Relaxed point defects in SrThV2O8 (I-4m2)

Each is one defect in a periodic cell, named by the atoms that it adds and removes. Nearby atoms may have rearranged, and its site needn't be the most stable one. Unless it was free, the lattice is the bulk crystal's, which may come from another functional.

Th in place of one O atom (O31Sr4Th5V8, charge +3, atomic moments summing to 0.9 μB), loosely relaxed in r2SCAN:
48
Lattice="0 7.4139 -6.4837 7.4139 0 -6.4837 -7.4139 0 -6.4837" pbc="T T T"
O 0.282 6.054 -17.468
V 0.102 7.364 -16.301
O -1.315 7.202 -15.374
O 1.36 7.407 -15.174
V 0.038 3.78 -14.56
Th 3.603 7.402 -14.637
O 3.643 5.115 -14.075
O -3.717 5.159 -13.896
O 0.19 2.503 -13.434
O -0.02 5.023 -13.397
V -3.454 3.511 -12.961
V 3.675 3.776 -12.99
Sr -0.022 7.354 -12.949
Th -5.426 5.802 -12.627
O 4.776 7.128 -12.531
O 2.354 3.803 -11.903
O -2.17 3.645 -11.833
Th 0.1 3.73 -11.291
O 0.044 1.368 -10.762
O -3.921 6.135 -10.684
O 0.173 5.993 -10.634
O -3.605 1.365 -10.363
O 3.38 6.249 -10.206
O 3.768 1.387 -10.144
Sr -3.724 3.783 -9.754
Sr 3.683 3.813 -9.689
V 0.158 7.28 -9.528
O -6.17 3.833 -9.293
O -1.303 3.664 -9.2
O 6.118 3.653 -9.183
O 1.277 3.604 -9.075
O -1.356 7.307 -8.746
Th -3.478 0.253 -8.338
O 1.404 7.22 -8.211
V -0.072 3.612 -8.043
O 3.894 2.199 -7.585
O -3.806 2.424 -7.575
O -0.142 2.348 -6.878
O -0.02 4.963 -6.902
Sr 6.904 0.343 -6.476
O -2.407 0.292 -6.327
O 2.305 0.204 -6.107
O -2.366 3.737 -5.451
O 2.321 3.717 -5.514
V 3.523 0.025 -4.941
V -3.288 0.211 -4.835
Th -0.171 3.432 -4.749
O 0.232 1.249 -4.065

Th in place of one Sr atom (O32Sr3Th5V8, charge +1, atomic moments summing to 0.9 μB), loosely relaxed in r2SCAN:
48
Lattice="0 7.4139 -6.4837 7.4139 0 -6.4837 -7.4139 0 -6.4837" pbc="T T T"
O -0.007 6.089 -17.369
O -1.376 7.412 -15.176
V -0.004 3.671 -14.6
Th -3.687 7.411 -14.6
O -3.716 5.088 -14.009
O 3.712 5.088 -14.01
O -0.003 2.33 -13.456
O -0.003 4.942 -13.447
O -5.09 7.413 -12.486
O -2.475 7.413 -12.493
O 2.468 7.41 -12.496
O -2.328 3.7 -11.935
O 2.323 3.701 -11.935
Th -0.005 3.732 -11.334
V -3.748 7.412 -11.344
V 3.74 7.412 -11.346
O 0.001 1.33 -10.888
O -0.007 6.043 -10.767
O -3.713 1.274 -10.21
O 3.706 1.276 -10.211
O -3.711 6.136 -10.208
O 3.704 6.136 -10.21
V -0.004 0.003 -9.734
Sr -3.71 3.705 -9.731
Sr 3.704 3.706 -9.728
O 6.134 3.709 -9.251
O -6.139 3.71 -9.248
O -1.282 3.707 -9.248
O 1.275 3.707 -9.248
O 1.368 0.008 -8.692
O -1.328 7.412 -8.571
Th 3.68 0.001 -8.119
V -0.003 3.745 -8.115
O -3.716 2.325 -7.524
O 3.711 2.324 -7.525
O -0.004 2.474 -6.964
O -0.002 5.087 -6.972
Sr -0.003 0.001 -6.487
Th 7.412 0.001 -6.485
V -3.71 3.707 -6.489
V 3.704 3.707 -6.488
O 5.083 0.001 -6.003
O -2.329 3.715 -5.451
O 2.323 3.714 -5.45
Th -0.001 3.686 -4.854
O 0.003 1.375 -4.285
V -0.003 0.002 -3.243
O 1.322 0.007 -2.087

Th in place of one V atom (O32Sr4Th5V7, charge -1), loosely relaxed in r2SCAN:
48
Lattice="0 7.4139 -6.4837 7.4139 0 -6.4837 -7.4139 0 -6.4837" pbc="T T T"
O -0.002 5.81 -17.647
Th -0.003 7.412 -16.211
V -0.002 3.767 -14.715
O -3.786 5.072 -14
O 3.783 5.073 -13.999
O -0.004 2.449 -13.653
O 0 5.058 -13.575
O -2.449 7.409 -12.279
O 2.446 7.408 -12.283
O -2.343 3.785 -11.938
O 2.342 3.788 -11.938
Th -0.001 3.738 -11.473
O 0.003 1.603 -11.158
V -3.769 7.413 -11.222
V 3.764 7.413 -11.222
O 0 6.04 -10.752
O -3.633 1.294 -10.104
O 3.626 1.294 -10.103
O -3.795 6.12 -10.101
O 3.792 6.12 -10.101
Sr -3.708 3.707 -9.726
Sr 3.705 3.706 -9.727
O -1.294 3.623 -9.352
O 1.293 3.628 -9.351
O 6.119 3.792 -9.352
O -6.122 3.787 -9.35
O -1.606 0.006 -8.292
O 1.602 0.007 -8.293
V -0.001 3.649 -8.231
Th -3.743 0.001 -7.974
Th 3.737 0.001 -7.979
O -3.784 2.344 -7.515
O 3.784 2.343 -7.515
O -0.005 4.97 -7.174
O 0.001 2.361 -7.088
V -3.708 3.708 -6.485
V 3.706 3.708 -6.485
Sr -0.003 0.002 -6.36
O -5.058 0.002 -5.881
O 5.054 0.004 -5.88
O -2.344 3.63 -5.455
O 2.342 3.633 -5.455
Th -0.001 3.674 -4.993
O -0.002 1.375 -4.268
V -0.002 0 -3.244
O -1.375 0.002 -2.219
O 1.371 0 -2.22
Sr 0 0.002 -0.124

V in place of one O atom (O31Sr4Th4V9, charge +1, atomic moments summing to 1.6 μB), loosely relaxed in r2SCAN:
48
Lattice="0 7.4139 -6.4837 7.4139 0 -6.4837 -7.4139 0 -6.4837" pbc="T T T"
O 0.418 6.042 -17.427
V 0.098 7.362 -16.292
O -1.328 7.189 -15.362
V -0.016 3.756 -14.55
O 3.646 5.1 -14.033
O -3.928 5.224 -13.757
O -0.039 2.466 -13.42
O 0.012 5.025 -13.405
V 3.681 3.732 -12.975
V -3.634 3.594 -12.9
O 4.947 7.34 -12.512
V -5.272 5.647 -12.217
O 2.328 3.719 -11.918
O -2.272 3.678 -11.827
V 3.666 7.392 -11.375
Th 0.02 3.722 -11.313
O -0.015 1.354 -10.785
O 0.079 6.039 -10.767
O -3.968 5.984 -10.629
O -3.661 1.273 -10.249
O 3.61 6.117 -10.225
O 3.687 1.258 -10.145
Sr -3.691 3.685 -9.672
Sr 3.687 3.7 -9.717
V 0.009 7.381 -9.714
O 1.299 3.54 -9.236
O -6.156 3.7 -9.2
O 6.104 3.783 -9.215
O -1.229 3.956 -9.128
O 1.367 0.054 -8.665
O -1.405 7.328 -8.726
Th -3.662 0.002 -8.216
Th 3.655 0.024 -8.088
V 0.094 3.778 -8.06
O 3.672 2.287 -7.577
O -3.754 2.341 -7.508
O -0.107 2.483 -6.949
O 0.446 5.062 -6.902
Sr 7.268 0.113 -6.55
Sr -0.027 0.022 -6.525
O -2.457 0.148 -6.231
O 2.384 0.06 -6.014
O -2.343 3.767 -5.459
O 2.275 3.655 -5.332
V -3.526 0.061 -4.881
Th -0.059 3.595 -4.793
O -0.054 1.338 -4.28
O 1.358 0.047 -2.154

V in place of one O atom (O31Sr4Th4V9, charge +3, atomic moments summing to 1.9 μB), loosely relaxed in r2SCAN:
48
Lattice="0 7.4139 -6.4837 7.4139 0 -6.4837 -7.4139 0 -6.4837" pbc="T T T"
O 0.459 6.058 -17.456
V 0.112 7.388 -16.304
O -1.321 7.215 -15.379
Th 3.655 7.373 -14.558
V 0.002 3.793 -14.542
O 3.616 5.066 -14.044
O -3.957 5.147 -13.703
O -0.008 2.512 -13.409
O 0.056 5.058 -13.398
V 3.661 3.706 -12.976
V -3.652 3.598 -12.909
O 4.927 7.263 -12.534
V -5.353 5.566 -12.163
O -2.295 3.632 -11.899
O 2.327 3.685 -11.904
V 3.654 7.376 -11.396
Th 0.046 3.754 -11.313
O -0.009 1.372 -10.79
O 0.117 6.055 -10.763
O -3.999 5.966 -10.637
O -3.632 1.268 -10.282
O 3.718 1.227 -10.162
O 3.581 6.123 -10.217
Sr -3.667 3.656 -9.665
Sr 3.683 3.687 -9.719
V 0.024 7.385 -9.701
O 1.306 3.547 -9.205
O -6.171 3.715 -9.241
O 6.094 3.823 -9.191
O -1.211 4 -9.119
O -1.418 7.295 -8.753
O 1.381 0.095 -8.689
Th -3.64 0.046 -8.28
V 0.099 3.819 -8.044
O -3.763 2.313 -7.511
O 3.79 2.307 -7.524
O -0.115 2.533 -6.929
O 0.489 5.104 -6.858
Sr 7.206 0.185 -6.565
Sr -0.036 0.054 -6.528
O -2.508 0.102 -6.242
O 2.384 0.073 -6.043
O -2.372 3.755 -5.45
O 2.365 3.634 -5.344
V -3.548 0.038 -4.883
Th -0.159 3.572 -4.747
O -0.073 1.344 -4.268
O 1.366 0.053 -2.117

V in place of one O atom (O31Sr4Th4V9, charge +5, atomic moments summing to 1.7 μB), loosely relaxed in r2SCAN:
48
Lattice="0 7.4139 -6.4837 7.4139 0 -6.4837 -7.4139 0 -6.4837" pbc="T T T"
O 0.525 5.984 -17.524
V 0.189 7.33 -16.317
O -1.241 7.21 -15.388
V -0.075 3.809 -14.513
Th 3.747 7.368 -14.532
O 3.605 5.086 -14.049
O -4.065 5.223 -13.597
O -0.071 2.529 -13.383
O -0.039 5.06 -13.358
V 3.624 3.724 -12.979
V -3.653 3.606 -12.909
O 4.967 7.299 -12.523
V -5.488 5.41 -12.262
O -2.354 3.658 -11.867
O 2.293 3.673 -11.908
Th 0.029 3.732 -11.308
O -4.239 6.108 -10.952
O 0.126 1.312 -10.794
O 0.238 5.99 -10.71
O -3.604 1.331 -10.301
O 3.625 6.173 -10.208
O 4.036 1.259 -10.102
Sr -3.766 3.722 -9.654
Sr 3.606 3.742 -9.741
V 0.11 7.319 -9.659
O 1.252 3.443 -9.174
O -6.265 3.726 -9.233
O 5.996 3.795 -9.136
O -1.268 3.93 -9.132
O 1.482 0.03 -8.738
O -1.331 7.197 -8.721
Th -3.559 0.118 -8.336
V 0.031 3.763 -8.067
O -3.79 2.327 -7.514
O 3.786 2.348 -7.527
O -0.167 2.543 -6.899
O 0.571 5.129 -6.918
Sr 7.243 0.211 -6.558
Sr 0.036 0.04 -6.525
O -2.47 0.167 -6.21
O 2.438 0.114 -6.06
O 2.267 3.654 -5.365
O -2.431 3.756 -5.433
V 3.686 0.003 -4.91
V -3.554 0.223 -4.925
Th -0.299 3.442 -4.65
O -0.028 1.269 -4.241
O 1.454 0.04 -2.062

V in place of one O atom (O31Sr4Th4V9, charge +7), loosely relaxed in r2SCAN:
48
Lattice="0 7.4139 -6.4837 7.4139 0 -6.4837 -7.4139 0 -6.4837" pbc="T T T"
O -0.12 6 -17.266
V -0.008 7.325 -16.219
O 1.421 6.799 -15.052
V -0.024 3.624 -14.541
O -3.282 5.123 -14.283
O 3.673 5.209 -14.28
V 1.846 5.527 -13.957
O 0.018 2.405 -13.418
O 0.154 5.069 -13.421
V -3.485 4.012 -13.044
Sr 7.28 7.367 -12.989
O -5.15 7.405 -12.768
O 2.238 6.799 -12.711
O -2.71 6.926 -12.493
O 2.441 3.98 -12.327
O -2.098 3.756 -12.093
O -4.608 4.773 -11.785
V -4.142 6.643 -11.684
V 3.484 7.314 -11.426
Th 0.131 3.696 -11.229
O -0.046 6.063 -10.81
O 0.192 1.287 -10.683
O -4.099 1.245 -10.414
O 3.802 6.141 -10.286
Sr -3.447 3.561 -9.854
Sr 3.843 3.747 -9.863
O 6.302 3.505 -9.338
O 1.461 3.731 -9.321
O -1.102 3.656 -9.22
O 1.375 7.326 -8.76
O -1.367 0.067 -8.744
O -5.875 4.03 -8.741
Th -3.776 0.05 -8.246
Th 3.965 0.428 -8.132
V 0.222 3.691 -8.118
O -3.466 2.37 -7.603
O 3.543 2.564 -7.422
O 0.177 4.956 -6.963
O 0.305 2.426 -6.947
V -3.475 3.762 -6.658
Sr -0.401 0.162 -6.383
O 4.802 0.113 -6
O -2.191 3.75 -5.546
Th 0.12 3.712 -4.972
O 0.132 1.424 -4.299
O -4.096 0.116 -3.745
V 0.03 0.017 -3.296
O -1.374 0.131 -2.237

V in place of one O atom (O31Sr4Th4V9, charge +2, atomic moments summing to 2.6 μB), loosely relaxed in r2SCAN:
48
Lattice="0 7.4139 -6.4837 7.4139 0 -6.4837 -7.4139 0 -6.4837" pbc="T T T"
O 0.459 6.051 -17.427
V 0.112 7.379 -16.294
O -1.322 7.202 -15.376
V -0.012 3.764 -14.552
Th 3.661 7.403 -14.575
O 3.629 5.082 -14.039
O -3.94 5.173 -13.717
O -0.031 2.482 -13.416
O 0.029 5.031 -13.407
V 3.662 3.722 -12.976
V -3.673 3.617 -12.902
O 4.945 7.3 -12.526
V -5.298 5.634 -12.159
O -2.31 3.639 -11.886
O 2.32 3.709 -11.912
V 3.666 7.383 -11.389
Th 0.029 3.731 -11.311
O -0.01 1.365 -10.787
O 0.095 6.043 -10.77
O -3.94 5.997 -10.576
O -3.649 1.275 -10.272
O 3.602 6.12 -10.219
O 3.688 1.253 -10.149
Sr -3.678 3.671 -9.669
Sr 3.683 3.694 -9.722
V 0.019 7.381 -9.714
O 1.3 3.554 -9.215
O -6.167 3.695 -9.227
O 6.094 3.801 -9.209
O -1.226 3.971 -9.136
O 1.376 0.09 -8.668
O -1.403 7.315 -8.739
Th -3.647 0.04 -8.259
V 0.084 3.793 -8.051
O -3.765 2.331 -7.513
O 3.749 2.325 -7.534
O -0.124 2.499 -6.939
O 0.437 5.059 -6.869
Sr 7.256 0.13 -6.555
Sr -0.028 0.031 -6.53
O -2.476 0.122 -6.253
O 2.388 0.061 -6.031
O -2.367 3.76 -5.455
O 2.322 3.632 -5.346
V -3.516 0.055 -4.881
Th -0.122 3.583 -4.774
O -0.061 1.34 -4.281
O 1.366 0.046 -2.144

V in place of one O atom (O31Sr4Th4V9, charge +4, atomic moments summing to 1.1 μB), loosely relaxed in r2SCAN:
48
Lattice="0 7.4139 -6.4837 7.4139 0 -6.4837 -7.4139 0 -6.4837" pbc="T T T"
O 0.542 6.054 -17.506
V 0.148 7.371 -16.312
O -1.291 7.203 -15.401
V -0.017 3.798 -14.53
Th 3.683 7.369 -14.542
O 3.615 5.074 -14.048
O -4.01 5.206 -13.633
O -0.016 2.52 -13.396
O 0.022 5.062 -13.387
V 3.649 3.714 -12.977
V -3.662 3.605 -12.896
O 4.931 7.266 -12.524
V -5.42 5.527 -12.252
O -2.32 3.63 -11.889
O 2.32 3.688 -11.903
V 3.655 7.381 -11.392
Th 0.044 3.753 -11.319
O 0.045 1.358 -10.784
O -4.064 5.964 -10.793
O 0.16 6.035 -10.736
O -3.633 1.285 -10.29
O 3.588 6.14 -10.201
O 3.799 1.225 -10.14
Sr -3.706 3.687 -9.666
Sr 3.664 3.701 -9.729
V 0.058 7.362 -9.677
O 1.289 3.506 -9.19
O -6.201 3.726 -9.24
O 6.064 3.805 -9.168
O -1.228 3.972 -9.121
O 1.411 0.077 -8.701
O -1.392 7.268 -8.742
Th -3.606 0.083 -8.3
V 0.077 3.792 -8.052
O -3.776 2.318 -7.511
O 3.782 2.331 -7.516
O -0.135 2.532 -6.918
O 0.519 5.12 -6.879
Sr 7.202 0.202 -6.558
Sr -0.012 0.047 -6.526
O -2.489 0.138 -6.221
O 2.397 0.076 -6.049
O 2.321 3.647 -5.358
O -2.39 3.755 -5.444
V -3.551 0.082 -4.898
Th -0.202 3.517 -4.704
O -0.051 1.314 -4.256
O 1.397 0.05 -2.083

V in place of one O atom (O31Sr4Th4V9, charge +6, atomic moments summing to 0.9 μB), loosely relaxed in r2SCAN:
48
Lattice="0 7.4139 -6.4837 7.4139 0 -6.4837 -7.4139 0 -6.4837" pbc="T T T"
O -0.114 6.013 -17.269
V 0.004 7.331 -16.204
O 1.37 6.823 -15.012
V -0.037 3.639 -14.543
O -3.31 5.113 -14.277
V 1.842 5.449 -13.997
O 0.052 2.411 -13.418
O 0.075 5.045 -13.408
V -3.501 3.97 -13.064
Sr 7.31 7.392 -12.976
O -5.111 7.408 -12.758
O 2.337 6.925 -12.724
O -2.662 6.898 -12.5
O 2.411 4.018 -12.381
O -2.131 3.714 -12.086
O -4.63 4.733 -11.821
V -4.101 6.594 -11.708
V 3.517 7.344 -11.437
Th 0.113 3.716 -11.254
O -0.059 6.07 -10.788
O 0.241 1.301 -10.656
O -4.111 1.26 -10.387
O 3.8 6.146 -10.291
O -4.059 7.363 -10.201
Sr 3.827 3.757 -9.861
Sr -3.471 3.567 -9.849
O 6.265 3.527 -9.33
O 1.442 3.771 -9.323
O -1.115 3.651 -9.226
O -5.916 4.034 -8.841
O -1.372 0.089 -8.747
O 1.364 7.342 -8.742
Th -3.763 0.054 -8.265
Th 3.922 0.351 -8.071
V 0.203 3.708 -8.117
O -3.669 5.172 -7.796
O -3.469 2.367 -7.602
O 3.53 2.542 -7.464
O 0.139 4.972 -6.963
O 0.305 2.448 -6.943
V -3.468 3.769 -6.663
Sr -0.32 0.14 -6.395
O 4.867 0.193 -5.972
O -2.198 3.744 -5.528
Th 0.111 3.727 -4.944
O 0.105 1.434 -4.289
V 0.014 0.028 -3.277
O -1.378 0.131 -2.214

V in place of one Sr atom (O32Sr3Th4V9, charge +3), loosely relaxed in r2SCAN:
48
Lattice="0 7.4139 -6.4837 7.4139 0 -6.4837 -7.4139 0 -6.4837" pbc="T T T"
O 0 6.093 -17.338
Th -3.803 7.41 -14.657
Th 3.798 7.409 -14.655
V -0.004 3.106 -14.557
O -3.736 5.085 -13.97
O 3.73 5.085 -13.971
O -0.004 1.517 -13.551
O -0.005 4.407 -13.472
V -3.706 3.703 -12.926
V 3.699 3.703 -12.926
V -0.003 0.02 -12.598
O -2.788 7.411 -12.499
O 2.783 7.411 -12.498
O -2.316 3.683 -11.886
O 2.309 3.686 -11.886
V -4.049 7.409 -11.349
V 4.044 7.411 -11.348
Th -0.004 3.759 -11.235
O -0.003 6.054 -10.971
O -0.003 1.309 -10.894
O -3.51 1.269 -10.233
O 3.503 1.268 -10.234
O -3.91 6.139 -10.231
O 3.91 6.138 -10.233
V -0.003 0.002 -9.722
Sr -3.708 3.704 -9.688
Sr 3.701 3.704 -9.689
O -6.156 3.345 -9.171
O 6.148 3.342 -9.172
O -1.263 4.092 -9.167
O 1.257 4.094 -9.167
O -1.431 7.412 -8.95
O 1.426 7.41 -8.953
O -1.353 0.007 -8.683
O 1.346 0.011 -8.683
V -0.003 4.326 -8.057
O -3.746 2.321 -7.487
O 3.739 2.321 -7.487
O -0.002 3.008 -6.99
O -0.003 5.878 -7.029
Sr -0.004 0.007 -6.554
O -5.558 0 -5.877
O 5.553 0.001 -5.875
O -2.322 3.721 -5.407
O 2.316 3.723 -5.406
Th -0.004 3.672 -4.762
O -0.005 1.371 -4.479
V -0.004 0.004 -3.402

V in place of one Th atom (O32Sr4Th3V9, charge +1), loosely relaxed in r2SCAN:
48
Lattice="0 7.4139 -6.4837 7.4139 0 -6.4837 -7.4139 0 -6.4837" pbc="T T T"
O -0.005 5.772 -17.299
V 0.021 7.151 -16.196
O -1.394 7.282 -15.177
O 1.397 7.169 -15.124
Th 3.668 7.409 -14.642
V -0.1 3.679 -14.391
O -3.713 5.156 -14.086
O -0.301 5.079 -13.382
O -0.275 2.757 -12.801
O 2.42 3.82 -12.083
O -2.425 4.088 -11.912
V -0.71 4.144 -11.663
O -0.197 5.876 -10.968
O 0.107 1.035 -10.7
O -3.668 1.374 -10.272
O -3.728 6.166 -10.299
O 3.698 6.209 -10.263
O 3.663 1.317 -10.207
O -0.69 3.6 -9.995
Sr 3.677 3.767 -9.85
V -0.046 7.258 -9.814
Sr -3.787 3.764 -9.747
O 6.124 3.549 -9.103
O -6.142 3.599 -8.866
O 1.325 7.259 -8.81
O -1.361 7.379 -8.744
O 1.711 3.566 -8.474
Th -3.654 0.103 -8.171
V 0.09 3.623 -8.228
O -3.609 2.394 -7.617
O -3.567 5.131 -7.641
O 3.907 2.401 -7.442
O -0.177 4.934 -7.191
O -0.225 2.405 -7.064
V 3.557 3.808 -6.6
Sr 0.006 0.037 -6.543
V -3.644 3.772 -6.549
Sr 0 7.375 -6.467
O 4.991 0.014 -6.069
O -4.984 0.063 -6.11
O -2.429 0.089 -6.022
O 2.424 0.092 -6.049
O 2.237 3.723 -5.494
O -2.301 3.729 -5.421
V -3.738 0.071 -4.918
V 3.719 0.072 -4.921
Th -0.108 3.594 -4.91
O -0.001 1.273 -4.296

Th in place of one Sr atom (O64Sr7Th9V16, charge +2), relaxed in r2SCAN:
96
Lattice="7.4139 -7.4139 6.4837 7.4139 7.4139 6.4837 -7.4139 -7.4139 6.4837" pbc="T T T"
Th 0 0.001 0
O 0.001 -1.319 2.1
V 0.001 0.002 3.239
O -1.277 -3.683 3.713
O 1.277 -3.682 3.714
O 1.366 0.002 4.254
V 0 -3.696 4.864
Th 3.731 0 4.881
O 3.713 -2.334 5.447
O 3.712 2.334 5.447
O -3.716 -5.092 5.451
O 3.717 -5.093 5.451
O 0 -4.987 5.996
O 0 -2.421 6.013
Sr 0 -7.411 6.492
V -3.711 -3.711 6.484
V 3.712 -3.711 6.484
V 3.711 3.712 6.484
O -5.101 -7.413 6.958
O -2.481 -7.413 6.973
O 2.481 -7.414 6.972
O 5.101 -7.414 6.957
O 2.424 0 6.954
O 4.99 0.001 6.971
O -2.333 -3.711 7.521
O 2.335 -3.712 7.521
O 5.093 -3.716 7.517
O 5.092 3.717 7.517
V -3.763 -7.413 8.108
V 3.763 -7.414 8.108
Th 0 -3.729 8.086
Th 7.415 -3.67 8.126
V 3.699 0 8.103
Th 7.414 3.674 8.125
O 7.416 -6.09 8.584
O 0 -8.786 8.688
O 0 -6.038 8.687
O 0 -1.363 8.714
O 7.414 -1.369 8.685
O 7.414 1.374 8.684
O -3.733 -8.691 9.233
O 3.733 -8.692 9.233
O -3.732 -6.136 9.233
O 3.733 -6.136 9.233
O 3.685 -1.277 9.253
O 3.686 1.277 9.254
V 0 -7.412 9.726
Sr 3.71 -3.704 9.725
Sr 11.119 -3.704 9.725
V 7.414 0.002 9.726
Sr 3.71 3.705 9.726
Sr 11.118 3.705 9.726
O -1.277 -11.145 10.219
O 1.278 -11.145 10.219
O -1.278 -3.68 10.217
O 1.278 -3.68 10.218
O 6.137 -3.726 10.198
O 8.692 -3.725 10.198
O 6.05 -7.411 10.738
O -1.374 -7.413 10.764
O 1.375 -7.412 10.764
O 6.042 0.002 10.766
O 8.785 0.002 10.766
O 1.321 0.001 10.868
V 0 -11.176 11.344
V 7.414 -3.712 11.349
V 0 -3.649 11.343
Th 3.742 0.001 11.326
Th 11.085 0 11.325
Th 3.684 -7.413 11.364
O 3.703 -9.747 11.93
O 3.702 -5.08 11.93
O 3.699 -2.321 11.934
O 11.129 -2.322 11.934
O 0.001 -12.514 12.494
O 0.001 -9.894 12.48
O 7.414 -4.988 12.497
O -0.001 -4.932 12.478
O 7.414 -2.422 12.482
O 0 -2.312 12.493
Sr 0 -7.413 12.959
Sr 7.414 -7.411 12.967
V 3.703 -3.702 12.967
O 4.99 -7.413 13.438
O 2.424 -7.414 13.454
O 2.322 -11.129 14.002
O 2.322 -3.697 14.001
O 5.08 -3.701 14.005
O 9.748 -3.702 14.005
V 3.715 -7.414 14.586
Th 7.414 -3.681 14.571
O 7.414 -6.047 15.198
O 3.728 -8.691 15.736
O 3.728 -6.137 15.737
V 7.414 -7.412 16.213
O 6.093 -7.413 17.351

One Sr vacancy (O64Sr7Th8V16, charge -2), relaxed in r2SCAN:
95
Lattice="7.4139 -7.4139 6.4837 7.4139 7.4139 6.4837 -7.4139 -7.4139 6.4837" pbc="T T T"
O 0.001 -1.435 2.277
V -0.001 -0.003 3.203
O -1.289 -3.711 3.728
O 1.288 -3.721 3.729
O 1.372 -0.002 4.275
Th 3.676 -0.001 4.845
V -0.001 -3.711 4.858
O -3.701 -5.074 5.443
O 3.703 -5.074 5.444
O 3.704 -2.332 5.446
O 3.705 2.33 5.445
O -0.007 -4.987 6.011
O 0.006 -2.424 6.001
V -3.704 -3.706 6.483
V 3.704 -3.705 6.483
Sr -0.002 -0.002 6.482
Sr 7.413 -0.003 6.496
V 3.704 3.703 6.483
O -4.979 -7.421 6.985
O -2.424 -7.413 6.956
O 2.421 -7.413 6.955
O 4.975 -7.415 6.988
O 2.421 0 6.964
O 4.984 -0.001 6.954
O -2.332 -3.704 7.52
O 2.331 -3.707 7.52
O 5.072 -3.702 7.523
O 5.073 3.701 7.522
V -3.714 -7.417 8.099
V 3.709 -7.414 8.1
Th 7.413 -3.781 8.074
Th 0 -3.68 8.121
V 3.708 -0.001 8.107
Th 7.414 3.776 8.074
O 0 -8.792 8.688
O 0 -6.04 8.688
O -0.002 -1.376 8.691
O 7.413 -1.385 8.691
O 7.413 1.38 8.691
O 7.412 -5.986 8.759
O 3.714 -1.29 9.236
O 3.716 1.288 9.237
O -3.713 -8.702 9.259
O 3.708 -8.702 9.259
O -3.718 -6.129 9.258
O 3.711 -6.128 9.26
Sr -3.706 -11.12 9.725
Sr 3.705 -11.12 9.724
V -0.001 -7.416 9.724
Sr -3.706 -3.71 9.725
Sr 3.705 -3.709 9.724
V 7.414 -0.003 9.724
V 0 -0.001 9.761
O -1.287 -11.124 10.189
O 1.286 -11.133 10.19
O -1.287 -3.704 10.191
O 1.287 -3.704 10.19
O 6.125 -3.702 10.212
O 8.703 -3.701 10.212
O 1.434 0 10.684
O -1.377 -7.416 10.76
O 1.374 -7.415 10.762
O 6.038 -7.418 10.757
O 6.032 -0.003 10.759
O 8.797 -0.002 10.757
V -0.001 -11.128 11.349
Th 3.734 -7.415 11.329
V 0.001 -3.705 11.35
V 7.414 -3.708 11.342
Th 3.636 -0.001 11.375
Th 11.194 0 11.376
O 3.708 -9.747 11.929
O 3.708 -5.084 11.929
O 3.713 -2.343 11.927
O 11.118 -2.342 11.928
O -0.008 -12.394 12.46
O 0.005 -9.84 12.496
O 0 -4.993 12.495
O 7.414 -4.994 12.485
O 0.002 -2.439 12.463
O 7.414 -2.431 12.494
V 3.71 -3.711 12.966
Sr 7.413 -0.002 12.952
O 2.428 -7.418 13.441
O 4.99 -7.411 13.447
O 2.341 -11.121 14.005
O 2.342 -3.712 14.006
O 5.082 -3.711 14.003
O 9.746 -3.71 14.003
V 3.705 -7.415 14.592
Th 7.414 -3.738 14.604
O 7.413 -6.042 15.173
O 3.703 -8.704 15.721
O 3.698 -6.127 15.722
O 5.984 -7.413 17.173

Sr in place of one Th atom (O64Sr9Th7V16, charge -2), relaxed in r2SCAN:
96
Lattice="7.4139 -7.4139 6.4837 7.4139 7.4139 6.4837 -7.4139 -7.4139 6.4837" pbc="T T T"
O 0.006 -1.441 2.205
V 0.006 -0.075 3.273
O -1.275 -3.717 3.728
O 1.3 -3.717 3.73
O 1.396 -0.056 4.315
V 0.011 -3.72 4.863
Th 3.701 -0.018 4.864
O -3.652 -5.104 5.412
O 3.668 -5.101 5.413
O 3.675 -2.321 5.414
O 3.745 2.317 5.437
O 0.008 -5.008 5.997
O 0.009 -2.434 5.999
Sr 7.42 -7.399 6.513
V -3.633 -3.714 6.454
V 3.65 -3.711 6.456
Sr 0.005 -0.005 6.5
Sr 7.419 -0.035 6.51
V 3.74 3.701 6.464
O -4.981 -7.419 6.962
O -2.414 -7.419 6.976
O 2.426 -7.421 6.975
O 4.994 -7.414 6.963
O 2.425 -0.006 6.975
O 4.994 -0.005 6.963
O -2.267 -3.713 7.522
O 2.282 -3.71 7.521
O 4.974 -3.715 7.473
O 5.107 3.698 7.515
V -3.703 -7.418 8.105
V 3.715 -7.417 8.105
Th 0.008 -3.721 8.109
Sr 7.422 -3.716 8.105
V 3.715 -0.008 8.105
Th 7.427 3.698 8.101
O 0.007 -8.772 8.709
O 7.422 -6.163 8.741
O 0.007 -6.042 8.69
O 0.009 -1.402 8.696
O 7.422 -1.268 8.737
O 7.417 1.423 8.689
O -3.703 -8.708 9.234
O 3.717 -8.707 9.233
O -3.702 -6.14 9.248
O 3.711 -6.139 9.249
O 3.712 -1.288 9.247
O 3.713 1.281 9.235
V 0.007 -7.408 9.743
Sr 3.741 -3.713 9.7
V 0.006 -0.034 9.746
Sr 3.71 3.701 9.71
V 7.418 0.056 9.754
O -1.273 -11.134 10.13
O 1.301 -11.136 10.128
O -1.281 -3.722 10.217
O 1.299 -3.721 10.214
O 6.086 -3.722 10.356
O 8.758 -3.72 10.352
O 6.03 -7.468 10.799
O -1.377 -7.393 10.769
O 1.39 -7.393 10.77
O 1.389 -0.039 10.774
O 6.028 0.032 10.796
O 8.808 0.038 10.797
V 0.014 -11.132 11.309
Th 3.725 -7.433 11.347
V 0.011 -3.719 11.347
Th 3.724 0.005 11.346
Th 11.114 0.007 11.347
V 7.424 -3.724 11.384
O 3.761 -9.737 11.895
O 3.685 -5.098 11.923
O 3.685 -2.331 11.924
O 11.166 -2.33 11.921
O 0.009 -12.466 12.342
O 0.012 -9.794 12.336
O 0.013 -5.008 12.48
O 0.013 -2.427 12.476
O 7.428 -5.01 12.565
O 7.426 -2.436 12.563
V 3.7 -3.715 12.95
Sr 7.419 -0.026 12.981
O 2.432 -7.419 13.445
O 4.999 -7.424 13.46
O 2.455 -11.129 13.953
O 2.334 -3.714 14.004
O 5.063 -3.715 13.984
O 9.793 -3.71 13.984
V 3.709 -7.423 14.589
Th 7.425 -3.72 14.588
O 7.417 -6.086 15.194
O 3.706 -8.701 15.731
O 3.713 -6.133 15.719
Sr 3.691 -11.127 16.181
Sr 3.731 -3.713 16.196
O 6.036 -7.46 17.257
